Relaxed point defects in CuIn5S8 (P-42m)

Each is one defect in a periodic cell, named by the atoms that it adds and removes. Nearby atoms may have rearranged, and its site needn't be the most stable one. Unless it was free, the lattice is the bulk crystal's, which may come from another functional.

In in place of one S atom (Cu4In21S31, charge +1), loosely relaxed in r2SCAN:
56
Lattice="-11.2147 0 0 0 -11.2147 0 -5.6073 -5.6073 11.0992" pbc="T T T"
Cu -0.049 -5.643 0.066
Cu -5.647 -0.054 0.105
In -8.889 -8.908 0.779
S -1.635 -6.929 1.111
S -4.284 -9.815 1.246
S -9.832 -4.279 1.228
S -6.96 -1.615 1.153
S -1.428 -1.426 1.212
S -4.3 -4.289 1.25
S -7.063 -7.067 1.363
In -11.202 -8.254 2.324
In -8.23 -11.164 2.415
In -2.796 -11.187 2.624
In -11.169 -2.779 2.625
In -2.829 -5.568 2.686
In -5.593 -2.84 2.695
In -5.554 -8.469 2.831
In -8.484 -5.556 2.806
S -12.443 -9.82 4.049
S -9.816 -12.46 4.089
S -4.262 -12.53 4.226
S -12.511 -4.259 4.223
S -9.951 -6.952 4.275
S -4.246 -6.925 4.316
S -6.944 -4.275 4.32
S -6.885 -9.94 4.354
In -8.471 -13.941 5.538
In -13.896 -8.448 5.51
In -14.007 -2.8 5.542
In -8.463 -8.462 5.56
S -12.542 -12.546 6.903
S -6.968 -12.523 6.926
S -4.217 -9.898 6.862
S -12.503 -6.947 6.928
S -6.969 -6.947 6.874
S -4.292 -4.279 6.884
S -9.933 -4.247 6.897
S -9.937 -9.916 6.955
In -5.665 -14.048 8.431
In -5.636 -8.457 8.398
In -14.069 -5.675 8.417
In -8.455 -5.625 8.437
In -11.253 -14.014 8.492
In -14.004 -11.212 8.473
In -8.457 -11.228 8.534
In -11.22 -8.436 8.553
S -12.689 -15.482 9.945
S -7.063 -15.409 9.904
S -15.446 -12.662 9.92
S -6.974 -9.843 9.881
S -15.421 -7.082 9.887
S -9.835 -6.971 9.924
S -9.857 -12.668 9.951
S -12.653 -9.849 9.957
Cu -5.928 -5.932 10.69
Cu -11.264 -11.268 11.096

In in place of one S atom (Cu4In21S31, charge +3), loosely relaxed in r2SCAN:
56
Lattice="-11.2147 0 0 0 -11.2147 0 -5.6073 -5.6073 11.0992" pbc="T T T"
Cu -0.091 -5.599 0.1
Cu -5.611 -0.086 0.095
In -8.781 -8.728 0.46
S -4.253 -9.818 1.206
S -1.433 -7.088 1.157
S -4.286 -4.285 1.249
S -9.819 -4.237 1.193
S -7.091 -1.427 1.183
S -1.393 -1.387 1.179
S -7.018 -7.004 1.302
In -2.81 -11.221 2.601
In -11.158 -8.424 2.569
In -2.775 -5.631 2.635
In -11.232 -2.818 2.592
In -8.354 -11.269 2.732
In -5.527 -8.452 2.75
In -5.622 -2.792 2.651
In -8.473 -5.52 2.755
S -12.453 -9.937 4.142
S -9.961 -12.508 4.202
S -4.287 -12.517 4.208
S -9.913 -6.975 4.231
S -12.519 -4.288 4.207
S -6.974 -9.867 4.274
S -4.229 -6.952 4.267
S -6.956 -4.245 4.278
In -13.915 -8.453 5.537
In -2.807 -2.809 5.509
In -8.484 -13.992 5.587
In -8.462 -8.413 5.662
S -12.558 -12.571 6.915
S -6.975 -12.514 6.897
S -9.946 -9.923 6.946
S -4.231 -9.901 6.886
S -12.489 -6.94 6.906
S -6.944 -6.924 6.921
S -9.959 -4.294 6.921
S -4.298 -4.286 6.856
In -5.687 -14.071 8.381
In -14.088 -5.69 8.374
In -11.224 -13.993 8.497
In -13.971 -11.198 8.466
In -8.448 -11.224 8.524
In -5.622 -8.457 8.455
In -11.226 -8.431 8.539
In -8.457 -5.625 8.492
S -12.683 -15.5 9.941
S -7.062 -15.378 9.915
S -15.492 -12.637 9.901
S -7.004 -9.839 9.912
S -15.39 -7.068 9.906
S -9.819 -12.667 9.966
S -12.663 -9.816 9.971
S -9.831 -7.014 9.952
Cu -5.89 -5.889 10.648
Cu -11.232 -11.23 11.042

In in place of one S atom (Cu4In21S31, charge -1), loosely relaxed in r2SCAN:
56
Lattice="-11.2147 0 0 0 -11.2147 0 -5.6073 -5.6073 11.0992" pbc="T T T"
Cu -5.715 -5.692 0.021
Cu -5.609 -11.255 0.103
Cu -11.239 -5.625 0.113
In -9.45 -9.445 0.261
S -4.223 -9.787 1.222
S -4.287 -4.274 1.188
S -9.79 -4.219 1.24
S -1.243 -1.238 1.234
S -7.123 -7.102 1.264
S -1.405 -7.003 1.298
S -7.029 -1.384 1.277
In -2.758 -11.127 2.647
In -8.505 -10.943 2.559
In -10.977 -8.512 2.564
In -2.816 -5.6 2.596
In -5.618 -2.794 2.573
In -5.613 -8.429 2.706
In -8.442 -5.61 2.736
In -11.145 -2.763 2.652
S -9.883 -12.518 4.238
S -4.253 -12.539 4.16
S -4.315 -6.875 4.231
S -6.888 -4.274 4.235
S -12.55 -4.24 4.182
S -12.562 -9.875 4.273
S -6.829 -9.857 4.363
S -9.876 -6.83 4.376
In -8.398 -13.984 5.493
In -2.785 -13.979 5.511
In -2.85 -8.41 5.506
In -8.361 -8.352 5.56
S -4.338 -9.906 6.846
S -12.541 -12.503 6.876
S -6.954 -12.513 6.904
S -9.849 -9.848 6.922
S -12.556 -6.963 6.878
S -9.87 -4.236 6.864
S -4.262 -4.245 6.882
S -6.913 -6.886 6.959
In -11.176 -13.963 8.405
In -5.639 -14.003 8.43
In -14.027 -11.155 8.431
In -5.64 -8.467 8.449
In -14.007 -5.618 8.423
In -8.421 -11.187 8.523
In -11.216 -8.41 8.491
In -8.486 -5.605 8.472
S -12.498 -15.478 9.812
S -15.356 -7.109 9.837
S -7.076 -15.378 9.87
S -15.461 -12.558 9.861
S -9.838 -12.609 9.917
S -12.621 -9.823 9.903
S -9.828 -7.015 9.932
S -6.983 -9.833 9.95
Cu -5.722 -5.755 10.665

In in place of one S atom (Cu4In21S31, charge -3), relaxed in r2SCAN:
56
Lattice="-11.2147 0 0 0 -11.2147 0 -5.6073 -5.6073 11.0992" pbc="T T T"
Cu -11.208 -11.195 -0.001
S -4.197 -9.734 1.106
S -9.791 -4.231 1.132
S -1.377 -7.02 1.232
S -6.945 -6.939 1.189
S -4.19 -4.194 1.208
S -1.401 -1.391 1.174
S -6.997 -1.349 1.219
S -9.844 -9.838 1.302
In -2.862 -11.189 2.524
In -11.214 -2.856 2.523
In -5.601 -8.398 2.602
In -8.403 -5.605 2.613
In -2.802 -5.62 2.621
In -5.62 -2.799 2.607
In -8.302 -11.117 2.703
In -11.125 -8.31 2.718
S -9.796 -12.692 4.091
S -12.658 -9.831 4.132
S -4.26 -12.545 4.176
S -6.81 -9.83 4.191
S -9.803 -6.852 4.205
S -4.265 -6.924 4.207
S -12.532 -4.26 4.189
S -6.904 -4.27 4.198
In -2.855 -2.851 5.537
In -8.332 -14.022 5.628
In -14.01 -8.348 5.637
In -8.598 -8.629 5.916
In -10.6 -10.606 6.208
S -6.858 -12.555 6.896
S -12.557 -6.866 6.909
S -6.862 -6.873 6.934
S -9.853 -4.254 6.946
S -4.307 -4.311 6.89
S -12.665 -12.656 7.003
S -4.259 -9.852 6.958
In -8.637 -10.923 8.292
In -10.924 -8.642 8.296
In -5.607 -13.994 8.452
In -5.65 -8.362 8.538
In -8.36 -5.655 8.52
In -13.993 -5.605 8.46
In -11.129 -14.001 8.592
In -14.005 -11.129 8.606
S -12.663 -15.37 9.913
S -6.978 -15.391 9.914
S -15.362 -12.686 9.918
S -6.923 -9.899 9.898
S -15.391 -6.972 9.928
S -9.868 -6.932 9.9
S -9.727 -12.607 9.964
S -12.628 -9.711 9.973
Cu -11.18 -11.159 10.991
Cu -11.25 -16.762 11.083
Cu -16.782 -11.304 11.092

In in place of one S atom (Cu4In21S31, charge +2, atomic moments summing to 0.6 μB), loosely relaxed in r2SCAN:
56
Lattice="-11.2147 0 0 0 -11.2147 0 -5.6073 -5.6073 11.0992" pbc="T T T"
Cu -0.065 -5.622 0.086
Cu -5.636 -0.062 0.101
In -8.836 -8.817 0.616
S -1.544 -7.006 1.134
S -4.269 -9.817 1.23
S -9.825 -4.262 1.22
S -4.293 -4.279 1.25
S -7.023 -1.532 1.164
S -1.426 -1.429 1.198
S -7.038 -7.044 1.336
In -8.316 -11.177 2.514
In -11.181 -8.314 2.458
In -2.799 -11.203 2.612
In -11.197 -2.797 2.616
In -2.802 -5.587 2.659
In -5.602 -2.806 2.674
In -5.536 -8.465 2.802
In -8.466 -5.536 2.783
S -9.876 -12.469 4.121
S -12.437 -9.87 4.088
S -4.269 -12.518 4.222
S -12.514 -4.275 4.221
S -6.934 -9.924 4.299
S -9.931 -6.959 4.254
S -4.226 -6.941 4.293
S -6.947 -4.253 4.301
In -13.896 -8.452 5.53
In -2.799 -2.805 5.529
In -8.477 -13.947 5.55
In -8.461 -8.454 5.597
S -12.554 -12.559 6.918
S -6.964 -12.519 6.918
S -9.939 -9.923 6.949
S -4.222 -9.905 6.872
S -12.49 -6.939 6.923
S -6.961 -6.945 6.887
S -9.943 -4.261 6.899
S -4.291 -4.285 6.875
In -5.675 -14.065 8.411
In -5.628 -8.458 8.42
In -14.078 -5.684 8.403
In -11.234 -14.004 8.498
In -13.994 -11.207 8.479
In -8.455 -11.232 8.53
In -11.224 -8.44 8.549
In -8.462 -5.629 8.45
S -7.065 -15.406 9.905
S -15.476 -12.652 9.927
S -6.988 -9.845 9.889
S -15.412 -7.076 9.899
S -9.837 -6.989 9.931
S -12.685 -15.49 9.951
S -9.839 -12.669 9.968
S -12.66 -9.836 9.972
Cu -5.925 -5.928 10.681
Cu -11.248 -11.25 11.077

In in place of one S atom (Cu4In21S31, charge -2, atomic moments summing to 0.6 μB), loosely relaxed in r2SCAN:
56
Lattice="-11.2147 0 0 0 -11.2147 0 -5.6073 -5.6073 11.0992" pbc="T T T"
Cu -0.021 -0.024 0.029
S -4.152 -9.798 1.101
S -9.858 -4.19 1.148
S -6.981 -6.959 1.162
S -1.389 -7.03 1.237
S -4.185 -4.203 1.214
S -6.987 -1.395 1.199
S -1.427 -1.41 1.227
S -9.853 -9.853 1.265
In -5.534 -8.368 2.516
In -2.802 -11.157 2.613
In -8.296 -11.145 2.642
In -2.755 -5.575 2.636
In -8.38 -5.536 2.554
In -11.194 -2.789 2.614
In -5.56 -2.769 2.626
In -11.122 -8.321 2.693
S -6.743 -9.847 4.099
S -9.794 -6.801 4.147
S -9.801 -12.564 4.187
S -4.243 -12.527 4.221
S -12.535 -9.838 4.24
S -4.25 -6.925 4.17
S -6.904 -4.251 4.181
S -12.511 -4.241 4.235
In -8.491 -8.578 5.541
In -14.026 -14.021 5.593
In -8.329 -14.011 5.611
In -14.012 -8.342 5.615
In -10.41 -10.355 6.436
S -6.824 -12.583 6.904
S -4.238 -9.874 6.935
S -6.931 -6.968 6.86
S -12.623 -6.79 6.901
S -4.307 -4.282 6.903
S -9.864 -4.241 6.922
S -12.559 -12.568 6.99
In -8.581 -11.18 8.364
In -11.234 -8.538 8.354
In -5.621 -14.029 8.497
In -5.674 -8.422 8.486
In -8.407 -5.698 8.451
In -14.065 -5.586 8.504
In -11.146 -14.019 8.595
In -14.011 -11.164 8.598
S -9.894 -7.01 9.843
S -7.008 -15.481 9.882
S -12.659 -15.398 9.929
S -15.402 -12.669 9.936
S -7.003 -9.906 9.865
S -15.454 -7.018 9.906
S -9.746 -12.687 10.047
S -12.693 -9.742 10.045
Cu -11.18 -11.174 11.02
Cu -11.22 -16.806 11.076
Cu -5.621 -11.265 11.09

In in place of one Cu atom (Cu3In21S32, charge +2), loosely relaxed in r2SCAN:
56
Lattice="-11.2147 0 0 0 -11.2147 0 -5.6073 -5.6073 11.0992" pbc="T T T"
S -4.215 -9.817 1.188
S -7.017 -7.013 1.179
S -1.406 -7.009 1.189
S -9.821 -4.218 1.187
S -4.208 -4.202 1.181
S -7.012 -1.398 1.19
S -9.741 -9.735 1.307
S -1.477 -1.472 1.302
In -5.608 -8.39 2.609
In -8.391 -5.609 2.611
In -2.829 -5.611 2.61
In -5.619 -2.829 2.61
In -8.327 -11.268 2.712
In -2.894 -11.161 2.71
In -11.276 -8.326 2.714
In -11.159 -2.89 2.705
S -4.311 -12.563 4.227
S -9.9 -12.534 4.228
S -12.529 -9.905 4.234
S -6.902 -9.875 4.233
S -9.874 -6.907 4.23
S -4.285 -6.934 4.212
S -12.554 -4.31 4.229
S -6.931 -4.288 4.218
In -14.01 -14.014 5.549
In -8.417 -8.419 5.55
In -2.813 -8.406 5.553
In -8.405 -2.814 5.554
S -12.537 -12.535 6.882
S -6.951 -12.505 6.865
S -9.895 -9.891 6.883
S -4.271 -9.92 6.87
S -12.509 -6.949 6.866
S -6.92 -6.916 6.871
S -9.929 -4.264 6.868
S -4.3 -4.297 6.867
In -5.554 -13.93 8.376
In -5.663 -8.495 8.384
In -8.501 -5.658 8.381
In -13.932 -5.553 8.377
In -11.222 -13.993 8.484
In -13.995 -11.217 8.481
In -8.435 -11.209 8.482
In -11.212 -8.434 8.483
S -7.085 -15.342 9.794
S -15.339 -7.088 9.797
S -12.615 -15.426 9.902
S -15.413 -12.625 9.901
S -9.805 -12.624 9.915
S -12.619 -9.812 9.914
S -7.005 -9.819 9.905
S -9.807 -7.015 9.904
Cu -11.216 -11.219 11.094
Cu -5.609 -11.228 11.088
Cu -11.216 -5.614 11.09
In -5.605 -5.604 11.094

One interstitial Cu atom (Cu9In40S64, charge +1), relaxed in r2SCAN:
113
Lattice="0 11.2147 -11.0992 11.2147 0 -11.0992 -11.2147 0 -11.0992" pbc="T T T"
S 1.306 9.896 -29.083
S 1.313 6.933 -26.413
S -1.332 9.885 -26.406
S 4.269 9.88 -26.404
In -0.028 2.785 -24.864
In 2.823 5.636 -24.863
In -8.433 11.19 -24.864
In -2.813 5.612 -24.817
In -5.605 8.405 -24.816
In -0.006 8.42 -24.816
In 5.614 8.416 -24.826
In -2.8 11.212 -24.816
In 2.799 11.211 -24.812
In 8.407 11.209 -24.827
S 1.401 4.207 -23.415
S -1.375 6.98 -23.4
S 4.198 7.006 -23.404
S -4.242 9.848 -23.399
S 1.397 9.808 -23.39
S 7.012 9.811 -23.399
Cu 2.797 2.81 -22.197
Cu 0.001 5.606 -22.155
Cu -0.001 11.212 -22.195
Cu 5.609 11.211 -22.206
S 1.405 1.405 -20.981
S -1.4 4.2 -20.99
S 4.202 4.202 -20.98
S -4.209 7.006 -20.998
S 1.408 7.005 -20.989
S 6.973 6.973 -20.996
S -7.017 9.817 -20.991
S -1.4 9.815 -20.997
S 4.213 9.814 -21.003
S 9.848 9.849 -20.997
In -2.809 5.615 -19.569
In -5.602 8.406 -19.57
In -0.008 8.416 -19.569
In 5.609 8.417 -19.581
In -2.8 11.208 -19.569
In 2.806 11.213 -19.584
In 8.403 11.21 -19.581
In -0.027 2.825 -19.534
In 2.78 5.631 -19.531
In -8.391 11.188 -19.532
S -1.319 1.309 -17.983
S 4.281 1.323 -17.97
S -4.28 4.275 -17.99
S 1.325 4.279 -17.972
S 6.922 4.298 -17.983
S -6.94 6.935 -17.989
S -1.32 6.927 -17.983
S 4.297 6.925 -17.982
S 9.888 6.932 -17.988
S -4.287 9.893 -17.984
S 1.331 9.887 -17.99
S 6.93 9.89 -17.99
In -2.804 2.798 -16.655
In -8.417 8.412 -16.656
In -2.804 8.411 -16.653
In 2.809 8.412 -16.655
In 8.409 8.412 -16.654
In 2.803 2.801 -16.623
S -4.286 1.316 -15.314
S 1.325 1.325 -15.303
S 6.942 1.338 -15.306
S -6.94 4.277 -15.322
S -1.333 4.269 -15.307
S 4.28 4.279 -15.305
S 9.889 4.294 -15.315
S -4.283 6.933 -15.311
S 1.337 6.941 -15.307
S 6.934 6.938 -15.307
S -1.324 9.89 -15.312
S 4.293 9.892 -15.314
In -5.582 2.828 -13.764
In -0.005 2.799 -13.713
In 5.61 2.806 -13.713
In -2.8 5.613 -13.729
In 2.806 5.61 -13.715
In -0.006 8.407 -13.728
S -7.016 1.409 -12.316
S -1.403 1.392 -12.293
S 4.21 1.396 -12.303
S 9.817 1.41 -12.306
S -4.204 4.194 -12.304
S 1.401 4.205 -12.304
S 7.013 4.209 -12.293
S -1.399 7.006 -12.302
S 4.213 7.007 -12.294
S 1.414 9.812 -12.306
Cu -5.623 0.016 -11.06
Cu -5.615 5.597 -11.144
Cu -0.001 5.605 -11.109
Cu 5.609 5.606 -11.097
S -4.21 1.409 -9.89
S 1.395 1.396 -9.895
S 7.008 1.393 -9.904
S -1.402 4.215 -9.904
S 4.209 4.211 -9.894
S 1.391 7.007 -9.904
In -0.004 2.807 -8.485
In 5.609 2.8 -8.486
In -2.799 5.611 -8.48
In 2.799 5.611 -8.485
In -0.007 8.403 -8.482
In -5.584 2.78 -8.432
S -1.328 1.331 -6.89
S 4.287 1.321 -6.891
S 1.319 4.287 -6.893
In -2.805 2.809 -5.557
In 2.803 2.805 -5.587
S 1.331 1.334 -4.223
Cu 0.011 0.008 -0.045
